Relaxed structures from a DFT study of the Ni vacancy on Al/Ni-terminated CsCl-type NiAl(211)

They can include metastable forms and reference structures, such as a clean host or a free molecule. Learned potentials proposed many of the starting structures, and made any amorphous part.

A slab (Al48Ni47), relaxed in r2SCAN with the first 36 atoms held:
95
Lattice="12.1499 0 0 0 9.9204 0 0 0 23" pbc="T T F"
Al 2.025 0.827 6.5
Al 6.075 0.827 6.5
Al 10.125 0.827 6.5
Ni 2.025 3.307 6.5
Ni 6.075 3.307 6.5
Ni 10.125 3.307 6.5
Al 2.025 5.787 6.5
Al 6.075 5.787 6.5
Al 10.125 5.787 6.5
Ni 2.025 8.267 6.5
Ni 6.075 8.267 6.5
Ni 10.125 8.267 6.5
Ni 0 0 7.669
Ni 4.05 0 7.669
Ni 8.1 0 7.669
Al 0 2.48 7.669
Al 4.05 2.48 7.669
Al 8.1 2.48 7.669
Ni 0 4.96 7.669
Ni 4.05 4.96 7.669
Ni 8.1 4.96 7.669
Al 0 7.44 7.669
Al 4.05 7.44 7.669
Al 8.1 7.44 7.669
Ni 2.025 1.653 8.838
Ni 6.075 1.653 8.838
Ni 10.125 1.653 8.838
Al 2.025 4.133 8.838
Al 6.075 4.133 8.838
Al 10.125 4.133 8.838
Ni 2.025 6.614 8.838
Ni 6.075 6.614 8.838
Ni 10.125 6.614 8.838
Al 2.025 9.094 8.838
Al 6.075 9.094 8.838
Al 10.125 9.094 8.838
Al 0 0.804 9.993
Al 4.041 0.796 9.98
Al 8.109 0.796 9.98
Ni 0 3.273 9.991
Ni 4.053 3.267 9.988
Ni 8.097 3.266 9.988
Al 0 5.767 9.976
Al 4.053 5.755 9.98
Al 8.097 5.755 9.98
Ni 0 8.249 10.009
Ni 4.053 8.226 9.978
Ni 8.097 8.226 9.978
Ni 2.006 0.022 11.206
Ni 6.075 0.029 11.178
Ni 10.144 0.022 11.205
Al 2.024 2.488 11.189
Al 6.075 2.489 11.189
Al 10.126 2.489 11.189
Ni 2.03 4.983 11.183
Ni 6.075 4.992 11.207
Ni 10.12 4.984 11.183
Al 2.027 7.448 11.175
Al 6.075 7.45 11.182
Al 10.123 7.448 11.175
Ni 4.054 1.625 12.297
Ni 8.096 1.625 12.297
Ni 0 1.658 12.34
Al 0 4.146 12.271
Al 4.048 4.102 12.285
Al 8.102 4.103 12.284
Ni 0 6.626 12.289
Ni 4.061 6.589 12.303
Ni 8.089 6.589 12.303
Al 4.06 9.068 12.265
Al 8.09 9.068 12.264
Al 0 9.115 12.391
Ni 2.026 3.312 13.537
Ni 6.075 3.319 13.531
Ni 10.124 3.312 13.538
Ni 2.05 8.261 13.479
Ni 6.075 8.286 13.518
Ni 10.098 8.261 13.479
Al 1.985 0.797 13.608
Al 6.075 0.814 13.629
Al 10.165 0.797 13.608
Al 2.04 5.781 13.608
Al 6.075 5.783 13.64
Al 10.11 5.782 13.607
Ni 4.02 9.836 14.443
Ni 8.13 9.835 14.442
Ni 4.054 4.867 14.469
Ni 8.096 4.866 14.469
Ni -0.001 4.97 14.458
Al -0.001 7.453 14.549
Al 4.042 2.426 14.606
Al 8.108 2.426 14.606
Al 0 2.611 14.566
Al 4.048 7.41 14.614
Al 8.101 7.41 14.615

A slab (Al48Ni47), relaxed in r2SCAN with the first 36 atoms held:
95
Lattice="12.1499 0 0 0 9.9204 0 0 0 23" pbc="T T F"
Al 2.025 0.827 6.5
Al 6.075 0.827 6.5
Al 10.125 0.827 6.5
Ni 2.025 3.307 6.5
Ni 6.075 3.307 6.5
Ni 10.125 3.307 6.5
Al 2.025 5.787 6.5
Al 6.075 5.787 6.5
Al 10.125 5.787 6.5
Ni 2.025 8.267 6.5
Ni 6.075 8.267 6.5
Ni 10.125 8.267 6.5
Ni 0 0 7.669
Ni 4.05 0 7.669
Ni 8.1 0 7.669
Al 0 2.48 7.669
Al 4.05 2.48 7.669
Al 8.1 2.48 7.669
Ni 0 4.96 7.669
Ni 4.05 4.96 7.669
Ni 8.1 4.96 7.669
Al 0 7.44 7.669
Al 4.05 7.44 7.669
Al 8.1 7.44 7.669
Ni 2.025 1.653 8.838
Ni 6.075 1.653 8.838
Ni 10.125 1.653 8.838
Al 2.025 4.133 8.838
Al 6.075 4.133 8.838
Al 10.125 4.133 8.838
Ni 2.025 6.614 8.838
Ni 6.075 6.614 8.838
Ni 10.125 6.614 8.838
Al 2.025 9.094 8.838
Al 6.075 9.094 8.838
Al 10.125 9.094 8.838
Al -0.001 0.802 9.97
Al 4.051 0.802 9.969
Al 8.1 0.806 9.977
Ni 0.011 3.275 10.009
Ni 4.039 3.275 10.009
Ni 8.1 3.277 9.982
Al 4.052 5.763 9.979
Al 8.1 5.766 9.98
Al 12.148 5.763 9.979
Ni -0.001 8.232 9.985
Ni 4.051 8.232 9.985
Ni 8.1 8.246 9.999
Ni 2.025 0.039 11.17
Ni 6.072 0.034 11.185
Ni 10.127 0.035 11.185
Al 2.025 2.497 11.224
Al 6.08 2.501 11.182
Al 10.12 2.501 11.182
Ni 2.025 5.001 11.171
Ni 6.057 4.991 11.188
Ni 10.143 4.991 11.188
Al 2.025 7.453 11.181
Al 6.068 7.456 11.192
Al 10.132 7.456 11.192
Ni 4.088 1.621 12.286
Ni 8.1 1.645 12.297
Ni 12.112 1.621 12.286
Al 0.045 4.109 12.316
Al 4.005 4.109 12.316
Al 8.1 4.126 12.272
Ni 0.018 6.583 12.312
Ni 4.032 6.583 12.312
Ni 8.1 6.614 12.29
Al 0 9.067 12.274
Al 4.05 9.067 12.274
Al 8.1 9.084 12.289
Al 2.025 0.829 13.541
Ni 6.067 3.364 13.505
Ni 10.133 3.365 13.505
Ni 2.025 8.279 13.49
Ni 6.062 8.324 13.539
Ni 10.138 8.324 13.539
Al 6.08 0.852 13.618
Al 10.12 0.852 13.618
Al 6.095 5.828 13.586
Al 10.105 5.829 13.586
Al 2.025 5.688 13.659
Ni 0.03 9.901 14.443
Ni 4.02 9.901 14.444
Ni 4.128 4.924 14.499
Ni 8.1 4.913 14.45
Ni 12.072 4.925 14.499
Ni 8.1 9.873 14.466
Al 0.018 2.502 14.58
Al 4.032 2.502 14.58
Al 8.1 2.487 14.599
Al 0.026 7.445 14.606
Al 4.025 7.445 14.606
Al 8.1 7.442 14.607

A slab (Al48Ni47), relaxed in r2SCAN with the first 36 atoms held:
95
Lattice="12.1499 0 0 0 9.9204 0 0 0 23" pbc="T T F"
Al 2.025 0.827 6.5
Al 6.075 0.827 6.5
Al 10.125 0.827 6.5
Ni 2.025 3.307 6.5
Ni 6.075 3.307 6.5
Ni 10.125 3.307 6.5
Al 2.025 5.787 6.5
Al 6.075 5.787 6.5
Al 10.125 5.787 6.5
Ni 2.025 8.267 6.5
Ni 6.075 8.267 6.5
Ni 10.125 8.267 6.5
Ni 0 0 7.669
Ni 4.05 0 7.669
Ni 8.1 0 7.669
Al 0 2.48 7.669
Al 4.05 2.48 7.669
Al 8.1 2.48 7.669
Ni 0 4.96 7.669
Ni 4.05 4.96 7.669
Ni 8.1 4.96 7.669
Al 0 7.44 7.669
Al 4.05 7.44 7.669
Al 8.1 7.44 7.669
Ni 2.025 1.653 8.838
Ni 6.075 1.653 8.838
Ni 10.125 1.653 8.838
Al 2.025 4.133 8.838
Al 6.075 4.133 8.838
Al 10.125 4.133 8.838
Ni 2.025 6.614 8.838
Ni 6.075 6.614 8.838
Ni 10.125 6.614 8.838
Al 2.025 9.094 8.838
Al 6.075 9.094 8.838
Al 10.125 9.094 8.838
Al 0.012 0.801 9.996
Al 4.039 0.801 9.996
Al 8.1 0.792 9.979
Ni 4.054 3.272 9.994
Ni 8.1 3.263 9.992
Ni 12.146 3.272 9.994
Al 8.1 5.749 9.983
Al 4.058 5.764 9.986
Al 12.142 5.763 9.986
Ni 4.065 8.244 9.995
Ni 8.1 8.219 9.973
Ni 12.136 8.244 9.995
Al 2.025 7.418 11.102
Ni 2.026 0.021 11.247
Ni 6.061 0.021 11.191
Ni 10.141 0.022 11.191
Al 2.025 2.478 11.19
Al 6.072 2.485 11.195
Al 10.129 2.486 11.195
Ni 2.025 4.962 11.16
Ni 6.08 4.984 11.208
Ni 10.12 4.984 11.208
Al 6.078 7.441 11.175
Al 10.123 7.442 11.175
Ni 0.004 1.647 12.343
Ni 4.047 1.647 12.342
Ni 8.1 1.615 12.288
Al 0.003 4.135 12.281
Al 4.047 4.135 12.281
Al 8.1 4.091 12.295
Ni 4.067 6.631 12.332
Ni 8.101 6.578 12.307
Ni 12.133 6.631 12.332
Al 8.101 9.06 12.257
Al 4.074 9.111 12.359
Al 12.127 9.112 12.36
Ni 2.026 8.206 13.284
Ni 2.025 3.27 13.543
Ni 6.089 8.248 13.482
Ni 10.112 8.249 13.482
Al 6.041 0.778 13.614
Al 10.159 0.779 13.613
Ni 6.071 3.296 13.553
Ni 10.129 3.297 13.554
Al 2.025 5.759 13.56
Al 6.08 5.777 13.637
Al 10.122 5.779 13.638
Al 2.027 0.747 13.677
Ni 8.101 9.823 14.429
Ni 0.015 4.949 14.468
Ni 4.037 4.949 14.467
Ni 8.101 4.851 14.477
Al 8.1 2.398 14.602
Al 0.005 2.573 14.579
Al 4.045 2.572 14.58
Al 8.101 7.405 14.623
Al 0.058 7.497 14.631
Al 3.995 7.497 14.632
Ni 2.028 8.807 15.429

A slab (Al48Ni47), relaxed in r2SCAN with the first 36 atoms held:
95
Lattice="12.1499 0 0 0 9.9204 0 0 0 23" pbc="T T F"
Al 2.025 0.827 6.5
Al 6.075 0.827 6.5
Al 10.125 0.827 6.5
Ni 2.025 3.307 6.5
Ni 6.075 3.307 6.5
Ni 10.125 3.307 6.5
Al 2.025 5.787 6.5
Al 6.075 5.787 6.5
Al 10.125 5.787 6.5
Ni 2.025 8.267 6.5
Ni 6.075 8.267 6.5
Ni 10.125 8.267 6.5
Ni 0 0 7.669
Ni 4.05 0 7.669
Ni 8.1 0 7.669
Al 0 2.48 7.669
Al 4.05 2.48 7.669
Al 8.1 2.48 7.669
Ni 0 4.96 7.669
Ni 4.05 4.96 7.669
Ni 8.1 4.96 7.669
Al 0 7.44 7.669
Al 4.05 7.44 7.669
Al 8.1 7.44 7.669
Ni 2.025 1.653 8.838
Ni 6.075 1.653 8.838
Ni 10.125 1.653 8.838
Al 2.025 4.133 8.838
Al 6.075 4.133 8.838
Al 10.125 4.133 8.838
Ni 2.025 6.614 8.838
Ni 6.075 6.614 8.838
Ni 10.125 6.614 8.838
Al 2.025 9.094 8.838
Al 6.075 9.094 8.838
Al 10.125 9.094 8.838
Al 4.043 0.798 9.974
Al 8.103 0.804 9.978
Al 12.146 0.809 9.983
Ni 0.007 3.277 10.012
Ni 4.043 3.271 10.014
Ni 8.099 3.275 9.992
Al -0.001 5.769 9.97
Al 4.062 5.761 9.98
Al 8.098 5.76 9.982
Ni 4.058 8.232 9.988
Ni 8.095 8.243 9.99
Ni 12.148 8.251 10.002
Ni 2.001 0.027 11.171
Ni 6.066 0.031 11.183
Ni 10.138 0.027 11.194
Al 2.024 2.497 11.227
Al 6.085 2.499 11.187
Al 10.114 2.496 11.192
Ni 2.032 5 11.161
Ni 6.071 4.99 11.211
Ni 10.143 4.978 11.177
Al 2.028 7.446 11.158
Al 10.127 7.448 11.171
Al 6.071 7.452 11.191
Ni 4.103 1.619 12.28
Ni 8.087 1.624 12.297
Ni 12.099 1.654 12.319
Al 0.039 4.14 12.303
Al 4.014 4.106 12.319
Al 8.124 4.101 12.299
Ni 0.007 6.61 12.283
Ni 4.049 6.588 12.31
Ni 8.101 6.597 12.291
Al 4.053 9.073 12.291
Al 8.088 9.072 12.274
Al 12.134 9.099 12.367
Ni 2.033 8.2 13.433
Al 1.955 0.744 13.473
Ni 6.06 3.335 13.529
Ni 6.06 8.312 13.542
Ni 10.103 8.26 13.483
Al 10.178 0.8 13.608
Ni 10.23 3.288 13.563
Al 2.035 5.684 13.637
Al 6.113 5.815 13.598
Al 10.091 5.782 13.572
Al 6.054 0.827 13.656
Ni 8.132 9.854 14.442
Ni 8.106 4.875 14.474
Ni 4.144 4.951 14.495
Ni 12.082 4.994 14.496
Al 0.014 7.451 14.546
Ni 3.944 9.888 14.498
Al 8.138 2.447 14.594
Al 3.967 2.522 14.595
Al 0.354 2.648 14.587
Al 4.022 7.449 14.623
Al 8.104 7.429 14.614
Ni 2.178 1.482 15.593

A slab (Al48Ni47), relaxed in r2SCAN with the first 36 atoms held:
95
Lattice="12.1499 0 0 0 9.9204 0 0 0 23" pbc="T T F"
Al 2.025 0.827 6.5
Al 6.075 0.827 6.5
Al 10.125 0.827 6.5
Ni 2.025 3.307 6.5
Ni 6.075 3.307 6.5
Ni 10.125 3.307 6.5
Al 2.025 5.787 6.5
Al 6.075 5.787 6.5
Al 10.125 5.787 6.5
Ni 2.025 8.267 6.5
Ni 6.075 8.267 6.5
Ni 10.125 8.267 6.5
Ni 0 0 7.669
Ni 4.05 0 7.669
Ni 8.1 0 7.669
Al 0 2.48 7.669
Al 4.05 2.48 7.669
Al 8.1 2.48 7.669
Ni 0 4.96 7.669
Ni 4.05 4.96 7.669
Ni 8.1 4.96 7.669
Al 0 7.44 7.669
Al 4.05 7.44 7.669
Al 8.1 7.44 7.669
Ni 2.025 1.653 8.838
Ni 6.075 1.653 8.838
Ni 10.125 1.653 8.838
Al 2.025 4.133 8.838
Al 6.075 4.133 8.838
Al 10.125 4.133 8.838
Ni 2.025 6.614 8.838
Ni 6.075 6.614 8.838
Ni 10.125 6.614 8.838
Al 2.025 9.094 8.838
Al 6.075 9.094 8.838
Al 10.125 9.094 8.838
Al 0.004 0.787 9.957
Al 4.042 0.801 9.979
Al 8.107 0.804 9.974
Ni 0.014 3.279 10.023
Ni 4.048 3.276 10.009
Ni 8.097 3.271 9.977
Al 4.053 5.761 9.982
Al 8.099 5.761 9.98
Al 12.146 5.762 9.975
Ni 4.047 8.235 9.978
Ni 8.096 8.242 9.991
Ni 12.146 8.232 10.007
Ni 6.077 0.037 11.177
Ni 10.131 0.026 11.201
Ni 2.018 0.056 11.241
Al 2.042 2.494 11.201
Al 6.081 2.494 11.18
Al 10.116 2.501 11.182
Ni 2.015 5.007 11.167
Ni 6.061 4.99 11.207
Ni 10.146 4.982 11.187
Al 2.026 7.472 11.173
Al 6.066 7.451 11.183
Al 10.117 7.45 11.174
Ni 12.127 1.61 12.188
Ni 4.095 1.619 12.298
Ni 8.103 1.637 12.291
Al 4 4.089 12.325
Al 8.102 4.125 12.264
Ni 4.053 6.57 12.313
Ni 8.074 6.609 12.296
Ni 12.146 6.615 12.282
Al 4.067 9.07 12.262
Al 8.088 9.084 12.269
Al 0.053 4.079 12.36
Al 12.148 9.123 12.372
Ni 6.089 3.349 13.492
Ni 10.094 3.396 13.502
Ni 2.037 8.343 13.469
Ni 6.069 8.301 13.523
Ni 10.109 8.308 13.473
Al 6.105 0.809 13.633
Al 10.262 0.887 13.639
Al 6.058 5.806 13.636
Al 10.093 5.834 13.583
Al 2.018 5.884 13.577
Al 1.883 0.964 13.687
Ni 0.054 2.549 14.347
Ni 8.091 4.909 14.446
Ni 3.96 9.899 14.404
Ni 8.202 9.882 14.425
Ni 3.999 4.866 14.513
Ni 12.123 4.996 14.495
Al -0.001 7.479 14.545
Al 4.188 2.422 14.646
Al 8.134 2.469 14.59
Al 8.103 7.449 14.603
Al 4.023 7.466 14.614
Al 1.927 3.691 15.058

A slab (Al48Ni47), relaxed in r2SCAN with the first 36 atoms held:
95
Lattice="12.1499 0 0 0 9.9204 0 0 0 23" pbc="T T F"
Al 2.025 0.827 6.5
Al 6.075 0.827 6.5
Al 10.125 0.827 6.5
Ni 2.025 3.307 6.5
Ni 6.075 3.307 6.5
Ni 10.125 3.307 6.5
Al 2.025 5.787 6.5
Al 6.075 5.787 6.5
Al 10.125 5.787 6.5
Ni 2.025 8.267 6.5
Ni 6.075 8.267 6.5
Ni 10.125 8.267 6.5
Ni 0 0 7.669
Ni 4.05 0 7.669
Ni 8.1 0 7.669
Al 0 2.48 7.669
Al 4.05 2.48 7.669
Al 8.1 2.48 7.669
Ni 0 4.96 7.669
Ni 4.05 4.96 7.669
Ni 8.1 4.96 7.669
Al 0 7.44 7.669
Al 4.05 7.44 7.669
Al 8.1 7.44 7.669
Ni 2.025 1.653 8.838
Ni 6.075 1.653 8.838
Ni 10.125 1.653 8.838
Al 2.025 4.133 8.838
Al 6.075 4.133 8.838
Al 10.125 4.133 8.838
Ni 2.025 6.614 8.838
Ni 6.075 6.614 8.838
Ni 10.125 6.614 8.838
Al 2.025 9.094 8.838
Al 6.075 9.094 8.838
Al 10.125 9.094 8.838
Al 0 0.828 10.021
Al 4.049 0.793 9.977
Al 8.101 0.793 9.977
Ni 0 3.297 9.97
Ni 4.047 3.268 9.983
Ni 8.103 3.268 9.983
Al 0 5.773 9.986
Al 4.047 5.757 9.974
Al 8.102 5.757 9.974
Ni 0 8.243 9.965
Ni 4.05 8.226 10
Ni 8.1 8.226 10
Ni 2.027 0.027 11.197
Ni 6.075 0.022 11.2
Ni 10.123 0.027 11.197
Al 2.005 2.48 11.189
Al 6.075 2.488 11.168
Al 10.145 2.48 11.189
Ni 2.016 4.987 11.182
Ni 6.075 4.976 11.175
Ni 10.134 4.987 11.182
Al 2.026 7.448 11.201
Al 6.075 7.447 11.189
Al 10.124 7.448 11.201
Al 0 9.071 12.224
Ni 4.082 1.629 12.283
Ni 8.068 1.629 12.283
Al 0 4.088 12.284
Al 4.043 4.102 12.274
Al 8.107 4.102 12.274
Ni 0 6.631 12.311
Ni 4.065 6.573 12.288
Ni 8.085 6.573 12.288
Al 4.036 9.057 12.3
Al 8.114 9.057 12.3
Ni 0 1.627 12.537
Ni 2.05 3.326 13.466
Ni 6.075 3.322 13.497
Ni 10.1 3.326 13.466
Ni 6.075 8.291 13.525
Al 6.075 0.828 13.636
Al 2.081 0.875 13.568
Al 10.069 0.876 13.568
Al 2.023 5.761 13.613
Al 6.075 5.784 13.613
Al 10.127 5.761 13.612
Ni 1.936 8.309 13.578
Ni 10.213 8.309 13.578
Ni 0 4.784 14.466
Ni 4.05 4.885 14.452
Ni 8.101 4.885 14.452
Ni 4.046 9.847 14.475
Ni 8.104 9.847 14.475
Al 4.048 2.464 14.609
Al 8.102 2.464 14.609
Al 4.03 7.411 14.589
Al 8.12 7.411 14.589
Al 0 7.138 14.708
Al 0 9.686 14.765

A slab (Al48Ni47), relaxed in r2SCAN with the first 36 atoms held:
95
Lattice="12.1499 0 0 0 9.9204 0 0 0 23" pbc="T T F"
Al 2.025 0.827 6.5
Al 6.075 0.827 6.5
Al 10.125 0.827 6.5
Ni 2.025 3.307 6.5
Ni 6.075 3.307 6.5
Ni 10.125 3.307 6.5
Al 2.025 5.787 6.5
Al 6.075 5.787 6.5
Al 10.125 5.787 6.5
Ni 2.025 8.267 6.5
Ni 6.075 8.267 6.5
Ni 10.125 8.267 6.5
Ni 0 0 7.669
Ni 4.05 0 7.669
Ni 8.1 0 7.669
Al 0 2.48 7.669
Al 4.05 2.48 7.669
Al 8.1 2.48 7.669
Ni 0 4.96 7.669
Ni 4.05 4.96 7.669
Ni 8.1 4.96 7.669
Al 0 7.44 7.669
Al 4.05 7.44 7.669
Al 8.1 7.44 7.669
Ni 2.025 1.653 8.838
Ni 6.075 1.653 8.838
Ni 10.125 1.653 8.838
Al 2.025 4.133 8.838
Al 6.075 4.133 8.838
Al 10.125 4.133 8.838
Ni 2.025 6.614 8.838
Ni 6.075 6.614 8.838
Ni 10.125 6.614 8.838
Al 2.025 9.094 8.838
Al 6.075 9.094 8.838
Al 10.125 9.094 8.838
Al 12.149 0.787 9.94
Al 4.052 0.801 9.975
Al 8.1 0.804 9.982
Ni 0.007 3.286 10.002
Ni 4.052 3.281 10.001
Ni 8.095 3.277 9.98
Al 4.048 5.767 9.979
Al 8.104 5.764 9.979
Al 12.148 5.76 9.989
Ni 4.036 8.238 10.001
Ni 8.109 8.245 10.012
Ni 12.147 8.222 9.979
Ni 2.019 0.041 11.196
Ni 6.075 0.036 11.204
Ni 10.13 0.031 11.199
Al 2.042 2.502 11.179
Al 6.079 2.498 11.183
Al 10.112 2.506 11.177
Ni 2.015 5 11.177
Ni 6.061 4.987 11.184
Ni 10.152 4.988 11.198
Al 2.019 7.453 11.205
Al 6.064 7.46 11.191
Al 10.134 7.452 11.21
Ni 12.137 1.594 12.152
Ni 4.087 1.63 12.29
Ni 8.089 1.642 12.304
Al 4.002 4.111 12.312
Al 8.101 4.122 12.274
Ni 0.016 6.591 12.319
Ni 4.039 6.58 12.306
Ni 8.087 6.599 12.283
Al 4.031 9.07 12.291
Al 8.113 9.076 12.3
Al 12.147 9.06 12.278
Al 0.058 4.036 12.354
Al 1.96 0.971 13.538
Ni 6.059 3.366 13.503
Ni 10.108 3.381 13.513
Ni 1.951 8.332 13.544
Ni 6.058 8.333 13.536
Al 10.162 0.926 13.595
Al 6.088 5.84 13.582
Al 10.11 5.817 13.597
Ni 10.203 8.35 13.59
Al 6.066 0.852 13.651
Al 2.014 5.654 13.652
Ni 3.95 0.019 14.433
Ni 12.113 2.208 14.445
Ni 8.085 4.928 14.447
Ni 12.038 4.774 14.511
Ni 4.123 4.941 14.491
Ni 8.135 9.899 14.451
Al 4.007 2.53 14.587
Al 8.102 2.501 14.604
Al 3.993 7.469 14.589
Al 8.113 7.462 14.595
Al 0.035 7.192 14.694
Al 0.05 9.745 14.937

A slab (Al48Ni47), relaxed in r2SCAN with the first 36 atoms held:
95
Lattice="12.1499 0 0 0 9.9204 0 0 0 23" pbc="T T F"
Al 2.025 0.827 6.5
Al 6.075 0.827 6.5
Al 10.125 0.827 6.5
Ni 2.025 3.307 6.5
Ni 6.075 3.307 6.5
Ni 10.125 3.307 6.5
Al 2.025 5.787 6.5
Al 6.075 5.787 6.5
Al 10.125 5.787 6.5
Ni 2.025 8.267 6.5
Ni 6.075 8.267 6.5
Ni 10.125 8.267 6.5
Ni 0 0 7.669
Ni 4.05 0 7.669
Ni 8.1 0 7.669
Al 0 2.48 7.669
Al 4.05 2.48 7.669
Al 8.1 2.48 7.669
Ni 0 4.96 7.669
Ni 4.05 4.96 7.669
Ni 8.1 4.96 7.669
Al 0 7.44 7.669
Al 4.05 7.44 7.669
Al 8.1 7.44 7.669
Ni 2.025 1.653 8.838
Ni 6.075 1.653 8.838
Ni 10.125 1.653 8.838
Al 2.025 4.133 8.838
Al 6.075 4.133 8.838
Al 10.125 4.133 8.838
Ni 2.025 6.614 8.838
Ni 6.075 6.614 8.838
Ni 10.125 6.614 8.838
Al 2.025 9.094 8.838
Al 6.075 9.094 8.838
Al 10.125 9.094 8.838
Al -0.001 0.809 9.981
Al 4.041 0.797 9.978
Al 8.105 0.801 9.971
Ni 0.013 3.287 10.024
Ni 4.045 3.27 10.017
Ni 8.098 3.271 9.979
Al 0 5.771 9.974
Al 4.058 5.759 9.983
Al 8.097 5.757 9.983
Ni 4.054 8.229 9.984
Ni 8.092 8.238 9.989
Ni 12.145 8.254 10.011
Ni 2 0.043 11.205
Ni 6.076 0.03 11.173
Ni 10.132 0.018 11.183
Al 2.032 2.499 11.211
Al 6.087 2.495 11.173
Al 10.118 2.496 11.173
Ni 2.02 5.007 11.162
Ni 6.064 4.983 11.222
Ni 10.154 4.983 11.176
Al 6.067 7.445 11.186
Al 10.117 7.446 11.172
Al 2.025 7.465 11.168
Ni 4.114 1.62 12.289
Ni 8.093 1.627 12.279
Ni 12.11 1.658 12.272
Al 4.001 4.087 12.329
Al 8.125 4.111 12.274
Ni 4.051 6.576 12.314
Ni 8.08 6.596 12.295
Ni 12.144 6.625 12.276
Al 4.058 9.071 12.274
Al 8.091 9.07 12.271
Al 0.056 4.094 12.37
Al 12.137 9.128 12.388
Al 1.946 0.861 13.517
Ni 6.099 3.338 13.493
Ni 10.14 3.327 13.462
Ni 2.03 8.279 13.464
Ni 6.067 8.291 13.526
Ni 10.109 8.271 13.476
Al 6.104 0.799 13.624
Al 10.202 0.838 13.584
Al 2.013 5.826 13.582
Al 6.075 5.795 13.64
Al 10.094 5.791 13.577
Ni 8.182 9.852 14.435
Ni 4.013 4.895 14.495
Ni 8.107 4.878 14.456
Ni 12.131 4.999 14.51
Ni 3.986 9.862 14.461
Al 8.148 2.447 14.585
Al 8.108 7.423 14.607
Al 12.145 7.448 14.556
Al 4.028 7.45 14.623
Al 4.224 2.459 14.67
Al 1.829 3.59 15.028
Ni 2.439 1.444 15.669
